Relaxed structures from a DFT study of an O vacancy in amorphous In-Ga-Zn oxide (In:Ga:Zn = 3:1:1)

They can include metastable forms and reference structures, such as a clean host or a free molecule. Learned potentials proposed many of the starting structures, and made any amorphous part.

A periodic cell (Ga14In42O97Zn14), relaxed in HSE06:
167
Lattice="12.9744 0 0 0 12.9744 0 0 0 12.9744" pbc="T T T"
Ga 11.948 4.242 0.029
Ga 10.662 7.372 0.004
O 8.966 6.657 0.113
O 3.041 7.857 0.154
O 1.553 0.765 0.388
In 1.208 6.802 0.53
In 3.337 1.872 0.567
O 10.061 4.205 0.551
O 4.614 0.304 0.665
O 8.025 1.565 0.695
O 11.879 2.427 0.686
O 5.12 3.17 0.684
In 10.492 11.734 0.822
O 0.27 5.002 1.065
O 12.364 10.649 1.121
O 5.861 7.421 1.207
In 9.919 2.198 1.34
Zn 5.04 5.144 1.273
In 0.99 12.027 1.294
In 6.273 9.605 1.444
O 2.494 10.702 1.508
O 11.557 7.367 1.616
Zn 8.941 5.365 1.677
In 6.897 2.879 1.876
O 6.93 4.974 1.86
Zn 3.87 7.563 1.926
O 3.337 5.675 2.007
O 9.535 10.459 2.189
O 10.283 0.273 2.297
O 6.767 11.554 2.294
O 1.222 7.724 2.411
O 2.821 2.241 2.498
In 12.601 9.037 2.522
In 5.289 12.884 2.512
Zn 12.213 5.756 2.577
O 4.397 9.249 2.74
O 8.816 3.067 2.905
Zn 6.917 6.814 2.909
In 2.505 4.136 3.143
O 8.93 6.669 3.101
O 7.117 8.876 3.233
O 0.454 12.762 3.207
O 5.846 1.73 3.281
Ga 3.059 10.449 3.309
In 8.594 12.01 3.26
In 9.204 8.849 3.595
O 3.584 12.303 3.559
Zn 11.618 0.407 3.714
O 0.823 5.137 3.833
In 2.092 0.894 3.947
O 11.117 4.779 3.85
O 1.246 10.063 3.911
Zn 1.561 6.864 4.115
O 11.308 8.816 4.108
O 4.258 4.108 4.386
Zn 5.327 8.737 4.431
O 8.433 0.533 4.706
Ga 5.05 2.492 4.748
O 1.333 2.683 4.689
O 6.024 6.819 4.693
In 9.182 2.483 4.847
In 12.537 3.743 4.908
In 9.74 5.907 4.878
O 8.934 10.622 4.871
O 11.317 1.961 5.018
O 3.244 7.319 4.951
Ga 0.359 11.342 4.977
O 11.616 12.021 5.131
O 3.747 10.165 5.202
O 3.678 1.478 5.449
Zn 4.152 12.464 5.523
In 4.432 5.764 5.613
O 9.075 7.782 5.56
O 1.583 12.527 5.691
O 8.648 4.357 5.771
O 0.648 7.334 5.92
In 2.141 8.92 5.893
Zn 7.337 10.621 5.89
O 5.988 12.027 5.929
O 6.454 2.544 5.962
In 11.72 8.282 6.028
O 6.219 9.102 6.32
In 7.257 7.296 6.397
O 0.353 10.023 6.404
In 10.209 11.208 6.457
In 7.386 0.565 6.554
In 2.214 2.855 6.561
O 11.143 6.277 6.573
Ga 7.146 4.042 6.78
O 0.131 3.857 6.94
In 11.382 1.158 6.997
O 9.295 1.765 7.049
O 3.178 4.639 6.999
O 6.023 5.523 7.07
Zn 0.191 5.851 7.073
In 4.761 10.292 7.224
O 8.365 11.683 7.338
O 10.869 9.5 7.511
O 3.739 12.152 7.518
Ga 1.947 12.649 7.487
O 3.204 9.021 7.669
O 1.54 1.416 7.828
O 11.452 12.274 7.922
O 8.108 6.718 8.225
In 10.116 6.213 8.391
In 12.762 10.291 8.412
O 6.641 0.808 8.516
O 7.356 3.564 8.565
Ga 3.335 4.904 8.799
O 1.342 11.599 8.883
O 4.206 1.809 8.956
O 11.481 1.857 8.999
O 12.833 5.701 8.96
In 9.272 2.468 9.087
In 12.46 3.697 9.145
O 5.776 10.737 9.065
Ga 5.872 2.567 9.243
Ga 2.542 8.4 9.215
In 4.872 12.8 9.218
In 6.598 5.771 9.349
O 3.204 6.644 9.34
O 0.729 8.581 9.304
In 7.753 11.837 9.332
O 10.299 4.391 9.356
Zn 10.075 9.288 9.381
O 1.924 3.848 9.475
Zn 2.409 1.917 9.6
O 4.937 4.408 9.64
O 10.756 7.576 9.759
O 9.122 0.352 9.904
In 11.101 12.739 10.037
O 8.472 10.025 10.113
O 11.551 10.615 10.117
In 12.673 7.046 10.47
O 1.098 0.874 10.567
O 5.847 7.466 10.608
Ga 1.819 12.167 10.604
O 3.513 9.015 10.683
In 5.762 9.536 10.807
O 3.627 12.268 10.785
O 6.528 12.546 10.97
O 6.168 2.432 11.066
O 7.638 5.433 11.076
O 9.173 2.665 11.163
Ga 1.724 4.172 11.312
O 12.95 3.501 11.418
In 3.808 6.885 11.379
In 9.483 4.72 11.481
O 1.794 5.939 11.633
In 7.86 1.065 11.68
Ga 5.032 3.677 11.796
O 3.143 3.119 11.851
O 11.367 5.844 11.926
O 1.293 10.981 11.918
Ga 8.8 10.033 11.962
In 12.356 10.048 11.964
O 11.72 12.666 12.082
In 12.937 1.411 12.225
O 0.057 8.106 12.231
Zn 5.065 12.227 12.183
O 5.035 5.47 12.268
In 6.985 6.899 12.442
O 10.409 9.153 12.379
O 8.979 11.781 12.434
O 7.289 9.125 12.483
In 2.954 9.867 12.619
O 5 10.314 12.682

A periodic cell (Ga14In42O97Zn14), relaxed in r2SCAN:
167
Lattice="12.9744 0 0 0 12.9744 0 0 0 12.9744" pbc="T T T"
Ga 12.003 4.213 0.03
O 2.946 7.808 0.111
O 1.673 0.703 0.238
In 1.022 6.86 0.444
In 3.457 1.86 0.595
O 10.142 4.235 0.609
O 4.801 0.306 0.739
O 8.044 1.536 0.668
O 11.918 2.388 0.684
O 5.169 3.21 0.651
In 10.393 11.751 0.833
O 0.317 4.979 1.09
O 5.92 7.324 1.241
O 12.304 10.678 1.157
In 0.963 12.056 1.243
In 9.932 2.207 1.339
Zn 5.057 5.2 1.325
In 6.116 9.403 1.353
O 2.416 10.653 1.401
O 11.742 7.327 1.528
Zn 8.999 5.452 1.625
In 6.931 2.894 1.82
O 7.023 4.989 1.809
Zn 3.463 7.57 2.05
O 9.307 10.545 2.162
O 10.252 0.289 2.297
O 3.463 5.648 2.274
O 2.704 2.281 2.445
O 1.335 7.717 2.398
In 12.675 9.054 2.523
In 5.687 12.726 2.521
Zn 12.184 5.676 2.589
O 4.317 9.203 2.666
O 8.803 3.017 2.921
Zn 6.901 6.777 2.916
O 8.913 6.781 3.028
O 5.804 1.772 3.16
In 2.441 4.123 3.231
O 7.015 9.113 3.209
Ga 3.086 10.525 3.172
O 0.476 12.825 3.16
In 8.45 12.127 3.303
O 3.684 12.317 3.381
In 9.15 8.947 3.589
Zn 11.598 0.456 3.701
O 1.282 10.097 3.845
In 2.156 0.909 3.927
O 11.076 4.755 3.863
O 0.745 5.158 3.9
O 11.306 8.75 4.042
Zn 1.499 6.87 4.164
Zn 5.31 8.786 4.392
O 5.99 6.846 4.643
Ga 5.164 2.455 4.699
O 4.108 3.993 4.687
O 1.41 2.733 4.819
In 9.725 5.993 4.836
O 3.237 7.435 4.834
O 8.581 0.527 4.879
O 11.273 1.968 4.937
In 9.135 2.562 4.91
O 8.952 10.697 4.872
Ga 0.377 11.395 4.893
O 11.612 11.926 4.937
In 12.52 3.752 5.035
O 3.818 10.247 5.124
O 3.834 1.337 5.33
Zn 4.242 12.353 5.37
O 8.974 7.872 5.496
In 4.331 5.856 5.607
O 1.672 12.498 5.608
O 6.641 2.554 5.805
O 8.561 4.494 5.764
In 2.173 9.046 5.809
O 0.704 7.431 5.936
Zn 7.41 10.58 5.949
O 6.054 11.987 5.934
In 11.742 8.327 6.015
O 6.225 9.102 6.312
O 0.363 10.089 6.339
In 7.226 7.275 6.405
In 10.236 11.41 6.416
In 2.732 2.854 6.478
O 11.101 6.361 6.452
In 7.389 0.583 6.635
Ga 7.046 4.083 6.771
O 2.576 5.089 6.881
In 11.451 1.481 7.091
O 9.29 1.901 7.122
O 12.388 3.382 7.082
O 5.922 5.605 7.055
In 4.816 10.348 7.207
Zn 0.912 6.043 7.264
O 8.38 11.705 7.405
Ga 2.029 12.686 7.409
O 10.875 9.621 7.453
O 3.812 12.197 7.517
O 3.257 9.038 7.589
O 1.667 1.476 7.66
O 4.362 3.35 7.715
O 11.491 12.474 7.815
O 8.131 6.672 8.208
In 10.192 6.233 8.303
In 12.77 10.37 8.351
O 6.431 0.89 8.474
O 7.226 3.631 8.554
Ga 3.401 4.774 8.645
O 12.781 5.742 8.766
O 1.401 11.614 8.797
Ga 5.536 2.589 9.121
In 9.164 2.575 9.14
Ga 2.576 8.369 9.11
O 5.802 10.705 9.084
In 12.385 3.74 9.191
O 3.113 6.578 9.229
O 0.752 8.595 9.179
O 11.373 1.875 9.253
Zn 10.069 9.322 9.289
O 1.864 3.85 9.433
O 10.273 4.47 9.396
In 6.616 5.7 9.354
In 7.743 11.821 9.4
In 4.825 12.7 9.369
Zn 2.22 1.903 9.491
O 10.791 7.626 9.705
O 4.042 1.562 9.751
O 9.023 0.412 9.923
O 4.829 4.58 9.907
O 11.499 10.718 10.019
In 11.059 12.849 10.006
O 8.463 9.974 10.096
In 12.739 7.054 10.363
O 0.932 0.777 10.455
O 5.842 7.407 10.559
O 3.514 8.928 10.624
Ga 1.794 12.138 10.57
In 5.75 9.458 10.781
O 3.569 11.881 10.903
O 6.189 2.563 10.96
O 6.459 12.541 10.994
O 7.612 5.355 11.115
O 9.18 2.734 11.226
Ga 1.726 4.196 11.269
In 3.764 6.799 11.285
O 12.958 3.483 11.414
In 9.524 4.8 11.511
O 1.622 6.002 11.51
In 7.718 1.21 11.628
Ga 5.017 3.762 11.753
O 11.473 5.819 11.88
In 12.232 10.175 11.926
O 1.189 10.945 11.852
O 3.106 3.276 12.01
Ga 8.759 9.992 11.952
O 11.683 12.625 12.107
In 12.962 1.388 12.2
O 12.852 8.167 12.152
Zn 5.019 12.176 12.254
O 5.007 5.548 12.373
In 6.976 6.819 12.438
O 7.26 9.045 12.441
O 10.38 9.202 12.415
O 8.908 11.74 12.404
In 2.9 9.846 12.491
O 4.982 10.235 12.692
Ga 10.802 7.405 12.879
O 9.084 6.66 12.965

A periodic cell (Ga14In42O97Zn14), relaxed in HSE06:
167
Lattice="12.9744 0 0 0 12.9744 0 0 0 12.9744" pbc="T T T"
Ga 11.986 4.209 0.004
O 2.92 7.802 0.131
O 1.642 0.712 0.278
In 0.988 6.868 0.427
O 8.045 1.578 0.635
In 3.445 1.86 0.606
O 11.886 2.386 0.635
O 5.165 3.202 0.644
O 10.128 4.238 0.592
O 4.771 0.295 0.746
In 10.398 11.742 0.857
O 0.281 4.995 1.062
O 5.976 7.31 1.217
O 12.314 10.682 1.158
In 9.927 2.206 1.33
Zn 5.068 5.211 1.307
In 6.092 9.375 1.334
In 0.968 12.06 1.277
O 2.414 10.663 1.409
O 11.734 7.341 1.512
Zn 8.975 5.461 1.611
In 6.928 2.889 1.814
O 7.013 4.966 1.849
Zn 3.392 7.557 2.095
O 9.354 10.55 2.218
O 10.263 0.295 2.286
O 3.485 5.634 2.291
O 1.287 7.695 2.405
O 2.707 2.276 2.457
In 12.65 9.052 2.528
In 5.685 12.745 2.516
Zn 12.182 5.667 2.58
O 4.302 9.186 2.654
O 8.808 2.99 2.912
Zn 6.905 6.759 2.921
O 8.914 6.781 3.036
O 5.805 1.784 3.155
In 2.471 4.113 3.242
O 7.011 9.162 3.18
Ga 3.089 10.519 3.178
O 0.493 12.829 3.179
In 8.431 12.105 3.321
O 3.7 12.303 3.397
In 9.136 8.947 3.609
Zn 11.592 0.433 3.712
O 1.283 10.091 3.843
In 2.168 0.907 3.941
O 11.099 4.781 3.897
O 0.76 5.111 3.884
O 11.303 8.73 4.053
Zn 1.446 6.844 4.185
Zn 5.34 8.828 4.376
O 5.964 6.885 4.631
Ga 5.171 2.452 4.7
O 4.12 3.991 4.69
O 1.426 2.72 4.838
In 9.717 5.992 4.843
O 3.191 7.4 4.834
O 8.581 0.523 4.883
O 11.265 1.966 4.938
In 9.132 2.55 4.895
O 8.949 10.694 4.898
Ga 0.399 11.386 4.906
O 11.633 11.908 4.95
In 12.532 3.724 5.027
O 3.828 10.218 5.125
O 3.844 1.336 5.328
Zn 4.254 12.344 5.38
O 8.93 7.854 5.483
In 4.329 5.856 5.585
O 1.692 12.492 5.614
O 8.557 4.477 5.737
O 6.64 2.545 5.807
In 2.188 9.023 5.812
O 0.689 7.423 5.955
In 11.747 8.323 6.021
Zn 7.422 10.592 6
O 6.06 11.989 5.958
O 6.232 9.113 6.339
O 0.402 10.08 6.345
In 7.194 7.278 6.396
In 10.248 11.415 6.418
In 2.75 2.847 6.485
O 11.051 6.397 6.476
In 7.395 0.582 6.637
Ga 7.05 4.08 6.758
O 2.596 5.086 6.887
O 5.918 5.595 7.009
In 11.421 1.5 7.094
O 9.282 1.918 7.125
O 12.383 3.375 7.073
In 4.816 10.336 7.224
Zn 0.94 6.042 7.287
O 10.91 9.639 7.436
O 8.398 11.724 7.423
Ga 2.044 12.685 7.411
O 3.82 12.174 7.528
O 3.262 9.028 7.597
O 1.711 1.473 7.666
O 4.366 3.346 7.717
O 11.463 12.508 7.806
O 8.086 6.666 8.193
In 10.132 6.244 8.304
In 12.806 10.346 8.348
O 6.445 0.888 8.472
O 7.226 3.641 8.541
Ga 3.408 4.768 8.648
O 12.821 5.725 8.792
O 1.393 11.628 8.795
Ga 5.545 2.593 9.113
In 9.165 2.587 9.128
Ga 2.586 8.354 9.12
O 5.807 10.7 9.101
In 12.366 3.747 9.179
O 3.123 6.573 9.247
O 0.765 8.577 9.169
O 11.371 1.884 9.253
Zn 10.107 9.349 9.284
O 1.888 3.847 9.441
O 10.269 4.483 9.374
In 6.6 5.696 9.353
In 7.748 11.836 9.411
In 4.841 12.704 9.362
Zn 2.244 1.905 9.501
O 4.069 1.558 9.743
O 10.792 7.629 9.664
O 9.03 0.416 9.94
O 4.839 4.582 9.896
O 11.544 10.726 10.003
In 11.054 12.849 9.987
O 8.515 10.02 10.089
In 12.715 7.06 10.348
O 0.978 0.778 10.482
O 5.824 7.417 10.561
O 3.498 8.917 10.646
Ga 1.807 12.126 10.569
In 5.706 9.458 10.784
O 3.585 11.887 10.881
O 6.19 2.588 10.951
O 6.47 12.563 10.996
O 7.645 5.416 11.082
O 9.153 2.764 11.19
Ga 1.72 4.194 11.266
In 3.748 6.793 11.305
O 12.954 3.484 11.401
In 9.52 4.803 11.502
O 1.632 5.994 11.527
In 7.707 1.246 11.609
Ga 4.998 3.754 11.754
O 1.206 10.925 11.841
O 11.447 5.83 11.864
Ga 8.764 9.999 11.943
In 12.239 10.188 11.922
O 3.096 3.265 12.016
O 12.852 8.171 12.123
O 11.687 12.617 12.076
In 12.961 1.374 12.193
Zn 5.018 12.18 12.248
O 5.008 5.544 12.355
In 6.989 6.854 12.4
O 7.246 9.069 12.406
O 10.389 9.202 12.391
In 2.887 9.829 12.519
O 8.914 11.722 12.455
O 4.963 10.23 12.696
Ga 10.785 7.41 12.876
O 9.071 6.675 12.971

A periodic cell (Ga14In42O97Zn14), relaxed in r2SCAN:
167
Lattice="12.9744 0 0 0 12.9744 0 0 0 12.9744" pbc="T T T"
Ga 11.995 4.253 0.044
O 9.029 6.642 0.037
O 3.044 7.814 0.073
O 1.645 0.697 0.234
In 3.427 1.815 0.49
In 1.165 6.856 0.466
O 5.202 3.094 0.608
O 10.119 4.222 0.59
O 8.052 1.544 0.651
O 11.946 2.429 0.716
In 10.411 11.73 0.82
O 0.326 5.016 1.086
O 12.297 10.651 1.13
In 0.937 12.03 1.226
In 9.956 2.194 1.325
O 5.907 7.473 1.274
Zn 5.037 5.048 1.36
O 2.433 10.671 1.389
In 6.28 9.645 1.482
O 11.613 7.335 1.597
Zn 9.001 5.417 1.662
In 6.981 2.894 1.837
O 6.974 4.991 1.822
Zn 3.901 7.544 1.832
In 5.138 12.973 1.991
O 9.394 10.472 2.169
O 10.236 0.271 2.283
O 3.474 5.657 2.261
O 6.651 11.634 2.282
O 2.787 2.249 2.414
O 1.268 7.725 2.386
In 12.622 9.03 2.519
Zn 12.242 5.732 2.617
O 4.372 9.24 2.69
O 8.839 3.041 2.913
Zn 6.923 6.846 2.921
O 5.849 1.659 3.098
O 8.935 6.708 3.074
O 0.438 12.832 3.124
In 2.454 4.097 3.209
Ga 3.06 10.473 3.169
O 7.088 8.938 3.316
In 8.481 12.047 3.273
O 3.587 12.321 3.321
In 9.2 8.887 3.631
Zn 11.581 0.44 3.697
O 1.252 10.094 3.84
In 2.105 0.9 3.918
O 11.135 4.759 3.871
O 0.813 5.178 3.917
Zn 1.634 6.896 4.096
O 11.325 8.762 4.105
Zn 5.275 8.72 4.415
Ga 5.182 2.381 4.628
O 4.135 3.938 4.667
O 6.001 6.768 4.661
O 8.473 0.51 4.776
O 1.434 2.73 4.799
O 11.272 1.956 4.933
In 9.136 2.515 4.901
In 9.751 5.943 4.871
O 3.313 7.466 4.891
O 8.957 10.668 4.883
Ga 0.354 11.37 4.912
In 12.55 3.756 5.045
O 11.599 11.939 4.97
O 3.776 10.291 5.116
O 3.847 1.291 5.289
Zn 4.283 12.314 5.267
In 4.35 5.814 5.606
O 9.009 7.821 5.552
O 1.629 12.509 5.609
O 6.62 2.518 5.782
O 8.572 4.438 5.776
In 2.176 9.053 5.83
O 0.762 7.413 5.937
Zn 7.399 10.518 5.921
O 6.043 11.93 5.946
In 11.795 8.289 6.055
O 6.187 9.069 6.326
In 7.225 7.252 6.399
O 0.358 10.083 6.362
In 10.231 11.359 6.44
In 2.799 2.836 6.459
O 11.141 6.323 6.475
In 7.38 0.529 6.605
Ga 7.033 4.052 6.756
O 2.614 5.048 6.865
In 11.454 1.441 7.084
O 9.277 1.831 7.091
O 12.386 3.343 7.081
O 5.929 5.575 7.077
In 4.829 10.379 7.22
Zn 0.982 6.066 7.303
O 8.365 11.678 7.406
Ga 2.051 12.685 7.399
O 10.888 9.593 7.475
O 3.826 12.216 7.546
O 1.715 1.485 7.639
O 3.226 9.136 7.619
O 4.394 3.347 7.778
O 11.476 12.445 7.846
O 8.127 6.672 8.219
In 10.187 6.249 8.306
In 12.759 10.411 8.372
O 6.429 0.825 8.472
O 7.222 3.599 8.542
Ga 3.398 4.797 8.647
O 12.821 5.742 8.789
O 1.403 11.651 8.818
Ga 5.571 2.498 9.079
In 9.171 2.573 9.107
Ga 2.55 8.436 9.129
O 5.793 10.727 9.137
O 11.351 1.866 9.244
In 12.37 3.742 9.175
O 3.03 6.63 9.154
O 0.726 8.647 9.234
Zn 10.071 9.318 9.306
O 1.876 3.853 9.425
O 10.266 4.473 9.382
In 6.619 5.71 9.36
In 7.709 11.83 9.412
In 4.787 12.669 9.426
Zn 2.238 1.913 9.47
O 10.803 7.622 9.713
O 4.054 1.556 9.784
O 8.984 0.42 9.92
O 4.746 4.785 9.983
In 11.015 12.844 10.046
O 8.455 9.98 10.088
O 11.492 10.724 10.056
In 12.746 7.052 10.393
O 0.944 0.83 10.465
O 5.848 7.45 10.599
O 3.529 8.964 10.624
Ga 1.76 12.172 10.6
O 6.186 2.631 10.903
In 5.754 9.508 10.871
O 3.534 11.952 11.011
O 7.582 5.38 11.137
O 6.397 12.603 11.083
O 9.171 2.746 11.197
In 3.814 6.769 11.207
Ga 1.72 4.205 11.251
O 12.945 3.516 11.411
In 9.493 4.807 11.509
O 1.677 6.003 11.51
In 7.707 1.256 11.607
Ga 5.021 3.803 11.729
O 11.436 5.834 11.895
Ga 8.783 9.971 11.939
In 12.259 10.094 11.921
O 1.177 10.956 11.87
O 3.11 3.306 12.015
O 11.674 12.693 12.121
In 12.941 1.428 12.197
O 12.933 8.131 12.199
O 10.395 9.141 12.373
O 8.978 11.721 12.353
Zn 4.94 12.328 12.385
O 5.021 5.551 12.452
In 6.941 6.854 12.491
O 7.271 9.092 12.491
In 2.936 9.868 12.489
O 4.998 10.364 12.737
Ga 10.75 7.371 12.933

A periodic cell (Ga14In42O97Zn14), relaxed in HSE06:
167
Lattice="12.9744 0 0 0 12.9744 0 0 0 12.9744" pbc="T T T"
Ga 11.978 4.258 0.023
O 8.994 6.65 0.059
O 3.028 7.814 0.089
O 1.625 0.703 0.268
In 3.41 1.82 0.512
In 1.142 6.869 0.452
O 8.061 1.579 0.617
O 5.196 3.078 0.6
O 10.105 4.224 0.572
O 11.922 2.435 0.68
In 10.417 11.725 0.839
O 0.288 5.043 1.061
O 12.304 10.657 1.125
In 9.954 2.194 1.316
Zn 5.046 5.036 1.343
O 5.919 7.473 1.261
In 0.945 12.032 1.253
O 2.434 10.678 1.393
In 6.27 9.644 1.474
O 11.589 7.354 1.581
Zn 8.969 5.409 1.661
In 6.979 2.877 1.83
Zn 3.914 7.528 1.829
O 6.962 4.961 1.855
In 5.135 12.965 2.008
O 9.436 10.477 2.215
O 10.245 0.275 2.275
O 3.494 5.642 2.273
O 6.659 11.636 2.268
O 2.78 2.252 2.429
O 1.202 7.702 2.386
In 12.587 9.028 2.52
Zn 12.244 5.739 2.612
O 4.369 9.238 2.684
O 8.841 3.011 2.903
Zn 6.929 6.853 2.924
O 5.84 1.664 3.09
O 8.935 6.7 3.086
O 0.455 12.84 3.135
In 2.481 4.094 3.227
Ga 3.056 10.466 3.174
O 7.095 8.95 3.292
In 8.478 12.024 3.287
O 3.592 12.31 3.334
Zn 11.583 0.422 3.705
In 9.191 8.883 3.654
O 1.252 10.091 3.837
In 2.114 0.901 3.932
O 11.159 4.786 3.904
O 0.832 5.146 3.91
Zn 1.605 6.887 4.098
O 11.319 8.741 4.118
Zn 5.287 8.747 4.41
Ga 5.187 2.377 4.629
O 4.146 3.936 4.672
O 5.974 6.803 4.655
O 8.464 0.504 4.772
O 1.446 2.719 4.82
O 11.264 1.953 4.934
In 9.134 2.501 4.886
In 9.746 5.94 4.88
O 3.281 7.44 4.9
O 8.957 10.666 4.906
Ga 0.377 11.36 4.926
In 12.561 3.735 5.035
O 11.62 11.921 4.978
O 3.78 10.266 5.122
O 3.853 1.291 5.289
Zn 4.277 12.303 5.284
O 8.967 7.8 5.546
In 4.348 5.812 5.593
O 1.647 12.506 5.615
O 6.62 2.509 5.781
O 8.573 4.418 5.751
In 2.191 9.031 5.843
O 0.752 7.41 5.953
Zn 7.41 10.534 5.967
O 6.041 11.934 5.966
In 11.805 8.285 6.061
O 6.195 9.082 6.347
In 7.192 7.255 6.394
O 0.394 10.077 6.371
In 10.244 11.366 6.441
In 2.815 2.833 6.466
O 11.097 6.358 6.502
In 7.382 0.527 6.604
Ga 7.04 4.045 6.742
O 2.632 5.044 6.874
O 5.929 5.561 7.036
In 11.428 1.461 7.087
O 9.269 1.841 7.089
O 12.38 3.34 7.072
In 4.83 10.368 7.237
Zn 1.006 6.066 7.321
O 8.381 11.695 7.415
Ga 2.061 12.687 7.404
O 10.92 9.613 7.458
O 1.755 1.485 7.646
O 3.238 9.12 7.629
O 3.827 12.19 7.561
O 4.399 3.343 7.779
O 11.455 12.475 7.838
O 8.08 6.668 8.21
In 10.125 6.26 8.305
In 12.787 10.396 8.371
O 6.439 0.825 8.466
O 7.226 3.606 8.528
Ga 3.405 4.79 8.652
O 12.862 5.729 8.819
O 1.389 11.669 8.819
Ga 5.578 2.5 9.07
In 9.17 2.583 9.092
Ga 2.559 8.421 9.138
O 11.346 1.879 9.241
In 12.347 3.755 9.163
O 3.045 6.625 9.173
O 0.735 8.632 9.213
O 5.801 10.723 9.153
Zn 10.101 9.344 9.297
O 1.9 3.851 9.435
O 10.258 4.487 9.36
In 6.606 5.699 9.361
In 7.717 11.84 9.418
In 4.802 12.672 9.419
Zn 2.261 1.917 9.48
O 10.801 7.628 9.667
O 4.079 1.55 9.772
O 8.991 0.421 9.932
O 4.76 4.778 9.972
O 11.53 10.733 10.048
In 11.015 12.849 10.034
O 8.496 10.015 10.081
In 12.716 7.066 10.377
O 0.982 0.836 10.493
O 5.825 7.457 10.611
O 3.513 8.958 10.643
Ga 1.769 12.168 10.601
O 6.188 2.651 10.893
In 5.719 9.505 10.875
O 3.545 11.958 10.988
O 7.611 5.441 11.109
O 6.412 12.621 11.077
O 9.144 2.771 11.159
Ga 1.715 4.203 11.249
In 3.803 6.765 11.225
O 12.94 3.522 11.402
In 9.482 4.806 11.503
O 1.704 5.99 11.536
In 7.696 1.286 11.586
Ga 5 3.789 11.727
O 11.399 5.852 11.883
Ga 8.79 9.97 11.929
In 12.267 10.095 11.919
O 1.188 10.947 11.864
O 3.101 3.288 12.017
O 11.672 12.708 12.093
In 12.943 1.424 12.196
O 12.966 8.142 12.158
O 10.404 9.128 12.345
O 5.026 5.541 12.437
O 8.997 11.698 12.389
Zn 4.947 12.319 12.367
In 6.934 6.878 12.471
O 7.262 9.11 12.468
In 2.923 9.857 12.507
O 4.983 10.355 12.734
Ga 10.707 7.365 12.94
